Relaxed surfaces of Hf2CoCuSn2 (P-4m2)

Miller indices refer to the conventional cell with roughly a = 4.3 Å, c = 6.1 Å. A slab's termination, or an adsorbate's site, needn't be the most stable one. Unless it was free, the lattice is the bulk crystal's, which may come from another functional.

A (001) slab with OH added as an adsorbate (Co4Cu4HHf8OSn8), relaxed in RPBE with the first 17 atoms held:
26
Lattice="6.1903 0 0 0 6.1903 0 0 0 27.4826" pbc="T T F"
Cu 3.095 0 6.389
Sn 1.497 1.598 7.71
Sn 4.693 4.592 7.71
Hf 4.679 1.584 7.96
Hf 1.511 4.607 7.96
Co 0 0 9.395
Co 3.095 3.095 9.395
Hf 1.556 1.539 10.807
Hf 4.634 4.651 10.807
Sn 4.646 1.551 10.946
Sn 1.544 4.639 10.946
Cu 3.095 0 12.493
Cu 0 3.095 12.49
Sn 1.551 1.544 14.036
Sn 4.639 4.646 14.036
Hf 4.651 1.556 14.175
Hf 1.539 4.634 14.175
Co 3.115 3.103 15.612
Co 6.182 6.167 15.613
Hf 4.61 4.664 17.043
Hf 1.655 1.418 17.166
Sn 4.627 1.516 17.197
Sn 1.565 4.629 17.202
Cu 6.18 3.074 18.611
O 1.403 1.653 19.216
H 1.046 0.911 19.731
